Relaxed structures from a DFT study of the Σ97 (978)[11-2] symmetric tilt grain boundary in bcc W

They can include metastable forms and reference structures, such as a clean host or a free molecule. Learned potentials proposed many of the starting structures, and made any amorphous part.

One form of the boundary (W110), relaxed in r2SCAN:
110
Lattice="7.7624 0 0 2.5875 9.0098 0 0 0 25.6485" pbc="T T T"
W 7.658 6.889 0.003
W 3.784 4.657 0.232
W 7.656 2.427 0.455
W 3.78 0.207 0.688
W 2.488 6.989 0.921
W 6.361 4.751 1.151
W 2.487 2.517 1.387
W 6.359 0.296 1.601
W 5.076 7.072 1.81
W 8.956 4.839 1.993
W 5.08 2.63 2.303
W 1.184 0.392 2.512
W 7.652 7.169 2.744
W 3.788 4.926 2.981
W 7.667 2.69 3.176
W 3.784 0.477 3.367
W 2.479 7.291 3.635
W 6.329 5.042 3.925
W 2.498 2.799 4.147
W 6.391 0.558 4.332
W 8.946 5.145 4.536
W 5.062 7.361 4.453
W 5.094 2.916 5.112
W 1.141 0.565 5.414
W 3.817 5.202 5.724
W 7.781 7.401 5.71
W 7.706 2.912 5.778
W 3.801 0.694 5.878
W 9.125 5.025 6.956
W 5.278 7.247 7.023
W 6.508 0.499 7.106
W 2.698 2.732 7.219
W 6.471 4.884 7.471
W 2.661 7.24 7.741
W 4.017 0.322 8.274
W 7.855 2.565 8.322
W 3.991 4.813 8.476
W 7.871 7.03 8.736
W 1.375 0.273 8.914
W 5.272 2.53 9.183
W 1.394 4.728 9.465
W 5.266 6.942 9.649
W 6.581 0.175 9.864
W 2.693 2.392 10.078
W 6.56 4.626 10.315
W 2.695 6.875 10.534
W 3.987 0.071 10.838
W 7.872 2.309 11.005
W 3.977 4.542 11.227
W 7.863 6.759 11.463
W 3.979 8.995 11.686
W 5.281 2.223 11.908
W 1.399 4.443 12.145
W 5.275 6.663 12.377
W 9.168 8.899 12.6
W 2.692 2.121 12.827
W 6.566 4.352 13.056
W 2.694 6.583 13.279
W 6.57 8.803 13.512
W 7.862 2.02 13.746
W 3.989 4.259 13.975
W 7.863 6.493 14.211
W 3.991 8.714 14.425
W 5.274 1.938 14.635
W 1.394 4.171 14.817
W 5.27 6.38 15.127
W 9.166 8.618 15.336
W 2.698 1.841 15.568
W 6.561 4.084 15.805
W 2.683 6.32 16
W 6.566 8.533 16.191
W 7.871 1.719 16.459
W 4.021 3.968 16.75
W 7.852 6.211 16.972
W 3.959 8.452 17.156
W 5.288 1.648 17.277
W 1.404 3.865 17.36
W 5.256 6.094 17.936
W 9.209 8.445 18.238
W 2.568 1.609 18.535
W 6.533 3.808 18.549
W 2.644 6.098 18.603
W 6.549 8.316 18.702
W 5.072 1.763 19.848
W 1.225 3.985 19.78
W 3.842 8.51 19.93
W 7.652 6.278 20.044
W 3.879 4.126 20.295
W 7.689 1.77 20.565
W 2.494 6.445 21.147
W 6.333 8.688 21.098
W 6.359 4.197 21.3
W 2.479 1.98 21.56
W 8.975 8.737 21.738
W 5.078 6.48 22.008
W 8.956 4.282 22.289
W 5.084 2.068 22.474
W 3.769 8.834 22.689
W 7.657 6.617 22.902
W 3.79 4.384 23.139
W 7.655 2.135 23.358
W 6.362 8.938 23.662
W 2.478 6.701 23.83
W 6.373 4.468 24.051
W 2.487 2.251 24.287
W 6.371 0.015 24.51
W 5.069 6.787 24.732
W 8.951 4.566 24.97
W 5.075 2.346 25.201
W 1.182 0.111 25.424

One form of the boundary (W110), relaxed in r2SCAN:
110
Lattice="7.7624 0 0 2.5875 9.0098 0 0 0 25.6364" pbc="T T T"
W 1.835 5.809 0.003
W 5.714 3.589 0.233
W 1.832 1.367 0.477
W 8.302 8.141 0.664
W 4.416 5.907 0.928
W 8.305 3.69 1.163
W 4.417 1.46 1.374
W 3.124 8.229 1.587
W 7.004 5.995 1.79
W 3.132 3.781 2.09
W 7.016 1.571 2.284
W 5.693 8.321 2.49
W 1.842 6.072 2.767
W 5.721 3.859 2.981
W 1.85 1.641 3.169
W 8.301 8.415 3.303
W 4.367 6.174 3.703
W 8.332 3.982 3.96
W 4.422 1.744 4.099
W 3.129 8.512 4.265
W 6.972 6.301 4.391
W 3.157 4.055 4.925
W 7.039 1.833 5.044
W 5.658 8.515 5.318
W 1.88 6.319 5.603
W 1.874 1.839 5.743
W 5.752 4.065 5.655
W 8.29 8.676 5.792
W 7.193 6.159 6.896
W 3.272 8.378 6.947
W 4.533 1.737 6.994
W 8.485 3.847 7.128
W 4.545 6.018 7.391
W 8.542 8.183 8.128
W 2.042 1.409 8.184
W 5.929 3.684 8.271
W 2.085 5.841 8.45
W 5.891 8.117 8.708
W 7.198 1.396 8.934
W 3.347 3.592 9.146
W 7.206 5.786 9.453
W 3.354 8.01 9.642
W 4.634 1.255 9.843
W 8.523 3.475 10.056
W 4.628 5.699 10.296
W 8.522 7.921 10.638
W 2.046 1.156 10.791
W 5.928 3.39 10.995
W 2.047 5.599 11.226
W 5.92 7.83 11.461
W 7.224 1.072 11.676
W 3.347 3.293 11.886
W 7.222 5.501 12.155
W 3.346 7.734 12.366
W 4.64 0.97 12.589
W 8.515 3.201 12.821
W 4.636 5.421 13.052
W 8.518 7.643 13.295
W 2.047 0.869 13.482
W 5.934 3.103 13.746
W 2.045 5.32 13.981
W 5.933 7.55 14.192
W 7.226 0.781 14.405
W 3.346 3.015 14.609
W 7.218 5.229 14.909
W 3.334 7.439 15.102
W 4.657 0.689 15.308
W 8.508 2.938 15.585
W 4.629 5.151 15.799
W 8.5 7.369 15.988
W 2.049 0.595 16.121
W 5.983 2.835 16.521
W 2.018 5.028 16.778
W 5.928 7.265 16.917
W 7.221 0.498 17.083
W 3.378 2.709 17.209
W 7.193 4.955 17.744
W 3.311 7.177 17.863
W 4.692 0.495 18.136
W 8.47 2.691 18.421
W 4.597 4.945 18.473
W 2.06 0.334 18.61
W 8.476 7.17 18.561
W 3.157 2.851 19.714
W 7.078 0.632 19.766
W 5.817 7.273 19.813
W 1.865 5.163 19.946
W 5.805 2.992 20.209
W 1.808 0.827 20.946
W 8.308 7.601 21.002
W 4.42 5.325 21.089
W 8.265 3.168 21.269
W 4.458 0.893 21.526
W 3.151 7.614 21.752
W 7.003 5.418 21.964
W 3.144 3.223 22.271
W 6.996 1 22.461
W 5.716 7.755 22.661
W 1.827 5.535 22.875
W 5.722 3.311 23.114
W 1.828 1.089 23.456
W 8.304 7.854 23.609
W 4.421 5.62 23.814
W 8.303 3.411 24.044
W 4.43 1.18 24.279
W 3.125 7.938 24.494
W 7.002 5.717 24.705
W 3.128 3.509 24.973
W 7.003 1.276 25.184
W 5.71 8.04 25.407

One form of the boundary (W110), relaxed in r2SCAN:
110
Lattice="7.7624 0 0 2.5875 9.0098 0 0 0 25.6539" pbc="T T T"
W 5.718 5.785 0.2
W 1.848 3.56 0.435
W 5.717 1.335 0.664
W 4.43 8.121 0.847
W 8.304 5.878 1.125
W 4.435 3.66 1.369
W 0.543 1.44 1.576
W 7.015 8.186 1.79
W 3.129 5.959 1.984
W 7.018 3.756 2.267
W 3.144 1.553 2.488
W 9.579 8.289 2.677
W 5.731 6.045 2.957
W 1.84 3.84 3.164
W 5.753 1.61 3.326
W 4.419 8.397 3.468
W 8.185 6.063 4.003
W 4.538 4.003 4.296
W 0.556 1.766 4.351
W 7.027 8.468 4.45
W 3.11 6.286 4.549
W 3.18 1.777 5.221
W 9.561 8.459 5.474
W 5.779 1.761 5.845
W 1.95 4.046 5.811
W 5.837 6.212 5.871
W 4.438 8.599 5.942
W 7.147 3.979 6.521
W 3.357 6.12 7.056
W 7.14 8.361 7.135
W 0.701 1.642 7.219
W 4.579 3.768 7.465
W 8.471 6.074 7.677
W 5.914 1.448 8.322
W 4.659 8.204 8.31
W 2.03 3.692 8.447
W 5.946 5.882 8.707
W 9.776 8.14 8.902
W 3.323 1.405 9.169
W 7.216 3.617 9.336
W 3.324 5.809 9.653
W 7.234 8.047 9.849
W 0.744 1.278 10.044
W 4.623 3.502 10.279
W 8.508 5.731 10.507
W 4.629 7.945 10.838
W 5.933 1.187 10.98
W 2.028 3.415 11.205
W 5.926 5.62 11.441
W 9.799 7.859 11.667
W 3.336 1.1 11.878
W 7.217 3.32 12.1
W 3.33 5.529 12.37
W 7.22 7.768 12.572
W 0.754 1.001 12.797
W 4.632 3.224 13.027
W 8.502 5.45 13.262
W 4.633 7.675 13.491
W 5.92 0.889 13.674
W 2.046 3.132 13.952
W 5.915 5.35 14.196
W 9.807 7.57 14.402
W 3.334 0.823 14.617
W 7.221 3.051 14.811
W 3.332 5.254 15.094
W 7.206 7.457 15.315
W 0.771 0.721 15.504
W 4.619 2.965 15.784
W 8.51 5.169 15.991
W 4.597 7.4 16.153
W 5.931 0.613 16.295
W 2.165 2.947 16.83
W 5.812 5.007 17.123
W 9.794 7.244 17.178
W 3.323 0.542 17.277
W 7.24 2.724 17.376
W 7.17 7.233 18.048
W 0.789 0.551 18.301
W 8.4 4.964 18.638
W 4.513 2.798 18.698
W 4.571 7.248 18.672
W 5.912 0.411 18.769
W 3.203 5.031 19.347
W 6.993 2.89 19.883
W 3.21 0.648 19.962
W 9.649 7.368 20.046
W 5.771 5.242 20.292
W 1.879 2.936 20.503
W 5.691 0.806 21.137
W 4.436 7.562 21.149
W 8.32 5.317 21.274
W 4.404 3.128 21.534
W 0.573 0.87 21.729
W 7.027 7.605 21.996
W 3.134 5.393 22.163
W 7.026 3.2 22.48
W 3.115 0.963 22.676
W 9.606 7.732 22.871
W 5.727 5.508 23.106
W 1.842 3.279 23.334
W 5.721 1.065 23.665
W 4.416 7.823 23.807
W 8.322 5.594 24.032
W 4.424 3.39 24.268
W 0.551 1.15 24.494
W 7.014 7.91 24.705
W 3.133 5.69 24.927
W 7.02 3.48 25.197
W 3.13 1.242 25.399
W 9.596 8.009 25.624

One form of the boundary (W216), relaxed in r2SCAN:
216
Lattice="10.3499 9.0098 0 -5.1749 9.0098 0 0 0 25.2225" pbc="T T T"
W 1.832 5.809 -0.001
W 4.417 14.788 0.008
W 0.543 12.57 0.232
W 8.295 12.584 0.235
W -3.331 10.359 0.486
W 4.408 10.351 0.479
W 0.547 8.131 0.7
W 8.299 8.116 0.653
W -3.352 5.88 0.937
W 4.413 5.891 0.926
W 0.542 3.676 1.165
W 3.122 12.656 1.172
W -0.736 10.441 1.39
W 6.983 10.449 1.378
W -4.625 8.204 1.581
W 3.12 8.213 1.592
W -0.757 5.982 1.774
W 1.828 14.981 1.765
W 3.141 3.769 2.085
W 5.697 12.752 2.095
W -0.753 1.551 2.269
W 1.843 10.544 2.33
W -2.043 8.307 2.518
W 5.672 8.319 2.489
W 1.838 6.075 2.763
W 4.428 15.031 2.761
W -2.066 3.833 2.962
W 0.555 12.839 2.954
W -3.301 10.631 3.135
W 8.3 8.394 3.244
W 4.414 10.643 3.261
W 0.54 8.44 3.449
W -3.411 6.139 3.712
W 4.382 6.173 3.69
W 0.567 3.96 3.93
W 3.164 12.912 3.996
W -0.695 10.706 4.125
W 6.969 10.731 4.107
W -4.608 8.491 4.207
W 3.121 8.501 4.231
W -0.791 6.279 4.317
W 6.973 6.293 4.32
W 3.162 4.05 4.887
W -0.702 1.814 4.996
W 5.639 12.949 5.069
W 5.656 8.608 5.374
W 1.866 6.301 5.514
W -1.929 8.507 5.473
W 1.966 10.77 5.507
W 0.601 13.054 5.545
W 4.475 15.298 5.529
W -2.032 4.031 5.585
W 1.891 1.818 5.652
W 8.317 8.628 5.689
W -0.563 6.129 6.736
W 3.278 8.349 6.763
W -4.447 8.369 6.824
W 2.018 15.151 6.786
W -0.58 10.612 6.875
W 7.166 10.666 6.91
W 0.742 3.812 7.008
W 3.327 12.781 6.983
W -3.191 6.03 7.279
W 4.551 6 7.252
W 0.704 8.329 7.54
W 4.603 10.508 7.693
W 8.56 8.176 8.004
W -1.818 3.676 8.134
W -3.107 10.426 8.058
W 0.746 12.684 8.096
W 2.059 5.908 8.253
W 4.68 14.841 8.275
W -1.829 8.13 8.527
W 5.878 8.178 8.478
W 2.043 10.387 8.668
W -0.542 1.391 8.793
W 5.917 12.58 8.897
W 3.341 3.627 8.958
W -0.535 5.828 9.259
W 2.031 14.805 9.302
W 3.327 8.06 9.391
W -4.398 8.021 9.484
W -0.526 10.288 9.646
W 7.205 10.279 9.644
W 3.345 12.485 9.843
W 0.765 3.504 9.88
W -3.13 5.703 10.11
W 4.621 5.737 10.095
W 0.765 7.972 10.318
W 8.518 7.93 10.48
W 4.628 10.188 10.515
W -3.11 10.18 10.62
W -1.832 3.411 10.81
W 0.762 12.404 10.793
W 2.045 5.65 11.017
W 4.641 14.608 11.032
W -1.817 7.852 11.261
W 5.896 7.864 11.25
W -0.543 1.094 11.489
W 2.057 10.087 11.453
W 3.352 3.328 11.683
W 5.924 12.303 11.676
W -0.525 5.539 11.962
W 2.043 14.529 11.967
W -4.41 7.747 12.171
W 3.34 7.77 12.164
W -0.518 9.992 12.382
W 7.21 9.997 12.396
W 0.758 3.232 12.619
W 3.343 12.211 12.61
W -3.12 5.436 12.846
W 4.632 5.449 12.844
W 0.767 7.668 13.09
W 8.506 7.661 13.097
W -3.124 9.904 13.264
W 4.628 9.889 13.311
W 0.762 12.129 13.537
W 8.527 12.14 13.548
W 2.053 5.364 13.783
W 4.633 14.344 13.776
W -1.808 7.571 13.99
W 5.911 7.578 14.002
W 2.055 9.806 14.203
W 9.8 9.816 14.192
W 3.347 3.038 14.377
W 5.932 12.037 14.386
W -0.523 5.268 14.707
W 2.034 14.25 14.696
W 3.332 7.475 14.941
W 5.928 16.468 14.88
W -0.497 9.701 15.101
W 7.217 9.712 15.129
W 0.747 2.988 15.372
W 3.337 11.944 15.374
W 4.62 5.181 15.565
W 7.241 14.187 15.574
W 8.476 7.389 15.746
W 0.761 7.376 15.872
W -3.125 9.625 15.856
W 4.635 9.58 16.06
W 0.793 11.847 16.301
W 8.586 11.88 16.323
W 4.608 14.059 16.541
W 2.011 5.108 16.607
W -1.795 7.288 16.718
W 5.87 7.314 16.736
W 2.054 9.519 16.842
W 9.783 9.528 16.818
W -1.798 11.726 16.931
W 5.966 11.741 16.928
W 2.013 13.97 17.498
W 5.877 16.205 17.607
W -0.464 5.07 17.68
W -0.481 9.412 17.986
W 0.7 2.721 18.14
W 3.209 7.25 18.118
W 7.104 9.513 18.084
W 3.309 11.718 18.125
W 4.574 4.966 18.156
W 7.207 13.989 18.197
W -3.143 9.391 18.301
W 3.284 16.201 18.264
W 5.738 11.891 19.348
W 3.157 2.869 19.397
W 1.897 9.671 19.374
W 9.622 9.65 19.435
W -1.991 7.353 19.521
W 5.755 7.408 19.487
W 1.848 5.238 19.594
W 4.433 14.208 19.619
W 0.624 12.019 19.864
W 8.366 11.989 19.891
W 4.471 9.69 20.151
W 0.572 7.511 20.304
W -3.385 9.843 20.616
W 4.429 5.336 20.707
W 8.282 7.594 20.669
W 6.993 14.343 20.745
W 0.495 3.179 20.886
W 3.116 12.112 20.865
W -0.703 9.842 21.089
W 7.004 9.89 21.138
W 3.132 7.632 21.279
W 5.717 16.628 21.404
W -0.742 5.44 21.508
W 1.834 14.393 21.57
W 3.144 3.214 21.913
W 5.71 12.192 21.87
W 1.848 9.96 22.002
W 9.573 9.998 22.095
W -2.03 7.74 22.255
W 5.701 7.732 22.258
W 1.83 5.535 22.455
W 4.409 14.516 22.491
W 0.554 12.282 22.706
W 8.304 12.316 22.721
W 4.41 10.047 22.929
W 0.547 7.832 23.127
W -3.343 10.089 23.091
W 8.285 7.839 23.232
W 4.413 5.615 23.404
W 7.007 14.608 23.422
W 0.534 3.412 23.644
W 3.129 12.369 23.628
W -0.721 10.156 23.862
W 6.992 10.167 23.872
W 3.118 7.933 24.065
W 5.718 16.926 24.1
W -0.749 5.717 24.288
W 1.823 14.691 24.294
W 3.132 3.491 24.579
W 5.7 12.481 24.574
W 1.835 10.25 24.775
W 9.585 10.272 24.783
W -2.035 8.023 25.007
W 5.693 8.028 24.993

The cleaved cell (W110), relaxed in r2SCAN:
110
Lattice="7.7624 0 0 2.5875 9.0098 0 0 0 38.6485" pbc="T T F"
W 9.094 5.1 7.058
W 5.153 7.341 7.253
W 6.488 0.558 7.452
W 2.594 2.772 7.613
W 6.503 5.032 7.8
W 2.599 7.261 8.001
W 3.908 0.47 8.209
W 7.775 2.687 8.399
W 3.896 4.929 8.567
W 7.764 7.175 8.731
W 1.307 0.408 8.945
W 5.177 2.655 9.146
W 9.079 4.852 9.515
W 5.179 7.086 9.728
W 6.486 0.304 9.946
W 2.606 2.534 10.16
W 6.483 4.764 10.382
W 2.598 6.999 10.628
W 3.903 0.21 10.839
W 7.774 2.433 11.07
W 3.9 4.665 11.308
W 7.771 6.897 11.539
W 1.308 0.123 11.774
W 5.19 2.354 11.982
W 9.071 4.575 12.235
W 5.192 6.8 12.465
W 6.487 0.02 12.69
W 2.602 2.248 12.914
W 6.478 4.477 13.149
W 2.604 6.711 13.369
W 6.481 8.94 13.582
W 7.773 2.149 13.829
W 3.899 4.387 14.058
W 7.775 6.622 14.283
W 3.908 8.844 14.51
W 5.183 2.062 14.721
W 1.306 4.298 14.903
W 5.179 6.512 15.199
W 9.084 8.76 15.41
W 2.6 1.984 15.66
W 6.464 4.2 15.871
W 2.6 6.451 16.082
W 6.48 8.666 16.26
W 7.788 1.859 16.536
W 3.915 4.098 16.813
W 7.765 6.349 16.983
W 3.886 8.579 17.244
W 5.196 1.791 17.382
W 1.278 4.045 17.47
W 5.179 6.171 17.987
W 9.155 8.57 18.281
W 6.496 3.898 18.645
W 2.542 1.657 18.658
W 2.566 6.182 18.696
W 6.517 8.35 18.759
W 1.326 3.848 19.889
W 5.137 1.686 19.951
W 7.711 6.168 19.999
W 3.898 8.411 20.003
W 3.961 4.073 20.37
W 7.747 1.67 20.663
W 6.427 8.559 21.178
W 2.586 6.307 21.263
W 6.453 4.084 21.403
W 2.568 1.853 21.668
W 9.065 8.612 21.835
W 5.176 6.373 22.113
W 1.282 4.17 22.389
W 5.164 1.955 22.566
W 3.852 8.713 22.779
W 7.749 6.499 22.989
W 3.884 4.265 23.238
W 7.742 2.017 23.449
W 6.456 8.813 23.746
W 2.57 6.577 23.927
W 6.469 4.349 24.138
W 2.574 2.128 24.366
W 9.048 8.902 24.591
W 5.158 6.665 24.82
W 1.28 4.445 25.066
W 5.165 2.217 25.279
W 3.864 8.992 25.499
W 7.75 6.763 25.734
W 3.872 4.536 25.958
W 7.752 2.306 26.183
W 3.868 0.081 26.413
W 2.575 6.869 26.666
W 6.455 4.638 26.875
W 2.568 2.402 27.11
W 6.459 0.171 27.341
W 5.158 6.949 27.578
W 9.049 4.725 27.809
W 5.158 2.505 28.021
W 1.279 0.27 28.267
W 7.752 7.05 28.488
W 3.87 4.82 28.702
W 7.738 2.592 28.921
W 3.875 0.357 29.134
W 2.561 7.171 29.502
W 6.453 4.924 29.703
W 2.561 2.681 29.917
W 6.455 0.435 30.082
W 5.159 7.202 30.249
W 9.054 4.985 30.439
W 5.158 2.767 30.648
W 1.299 0.537 30.848
W 7.741 7.287 31.036
W 3.872 5.073 31.197
W 7.712 2.847 31.396
W 3.89 0.606 31.591

The cleaved cell (W110), relaxed in r2SCAN:
110
Lattice="7.7624 0 0 2.5875 9.0098 0 0 0 38.6485" pbc="T T F"
W 7.91 7.302 6.859
W 9.136 5.003 7.429
W 5.284 7.211 7.632
W 6.556 0.451 7.826
W 2.681 2.684 8.035
W 6.568 4.927 8.227
W 2.69 7.164 8.393
W 3.979 0.37 8.605
W 7.87 2.604 8.819
W 3.972 4.831 8.972
W 7.859 7.062 9.296
W 1.379 0.307 9.365
W 5.266 2.558 9.588
W 1.393 4.756 9.948
W 5.268 6.992 10.165
W 6.565 0.215 10.373
W 2.693 2.433 10.586
W 6.555 4.663 10.835
W 2.685 6.898 11.065
W 3.976 0.116 11.281
W 7.861 2.335 11.504
W 3.979 4.569 11.743
W 7.856 6.798 12.026
W 1.386 0.025 12.201
W 5.27 2.254 12.417
W 1.387 4.474 12.666
W 5.268 6.701 12.908
W 9.155 8.936 13.127
W 2.686 2.151 13.347
W 6.554 4.376 13.585
W 2.691 6.613 13.808
W 6.554 8.843 14.02
W 7.851 2.049 14.259
W 3.979 4.289 14.494
W 7.853 6.526 14.731
W 3.981 8.746 14.945
W 5.264 1.968 15.15
W 1.383 4.201 15.333
W 5.259 6.417 15.642
W 9.152 8.653 15.845
W 2.683 1.876 16.075
W 6.55 4.117 16.316
W 2.67 6.354 16.519
W 6.554 8.567 16.702
W 7.857 1.758 16.963
W 4.005 4.003 17.252
W 7.837 6.245 17.491
W 3.943 8.49 17.67
W 5.272 1.682 17.79
W 1.39 3.899 17.878
W 5.242 6.122 18.452
W 9.194 8.485 18.761
W 2.553 1.643 19.05
W 6.517 3.831 19.068
W 2.63 6.128 19.123
W 6.53 8.346 19.212
W 1.208 4.007 20.296
W 5.062 1.786 20.36
W 3.83 8.535 20.443
W 7.636 6.309 20.564
W 3.857 4.154 20.81
W 7.674 1.79 21.086
W 6.321 8.707 21.614
W 2.476 6.467 21.668
W 6.342 4.22 21.817
W 2.467 2.002 22.084
W 8.961 8.761 22.273
W 5.063 6.507 22.537
W 8.94 4.304 22.81
W 5.068 2.09 22.988
W 3.755 8.853 23.209
W 7.644 6.638 23.42
W 3.774 4.406 23.655
W 7.642 2.159 23.872
W 6.346 8.957 24.179
W 2.464 6.719 24.348
W 6.358 4.487 24.561
W 2.474 2.266 24.798
W 6.352 0.033 25.02
W 5.058 6.808 25.244
W 8.933 4.587 25.487
W 5.059 2.356 25.703
W 1.17 0.125 25.932
W 7.645 6.907 26.157
W 3.767 4.679 26.378
W 7.645 2.447 26.598
W 3.762 0.228 26.879
W 2.47 7.009 27.08
W 6.345 4.773 27.303
W 2.471 2.544 27.54
W 6.348 0.31 27.776
W 5.062 7.096 28.009
W 8.932 4.872 28.217
W 5.056 2.641 28.46
W 1.177 0.411 28.688
W 7.646 7.189 28.903
W 3.751 4.961 29.119
W 7.651 2.728 29.329
W 3.75 0.53 29.7
W 2.467 7.29 29.899
W 6.336 5.052 30.109
W 2.467 2.805 30.283
W 6.348 0.562 30.447
W 5.069 7.353 30.638
W 8.931 5.138 30.849
W 5.075 2.908 31.046
W 1.164 0.651 31.231
W 7.651 7.445 31.399
W 3.728 5.213 31.59
W 7.661 2.974 31.789
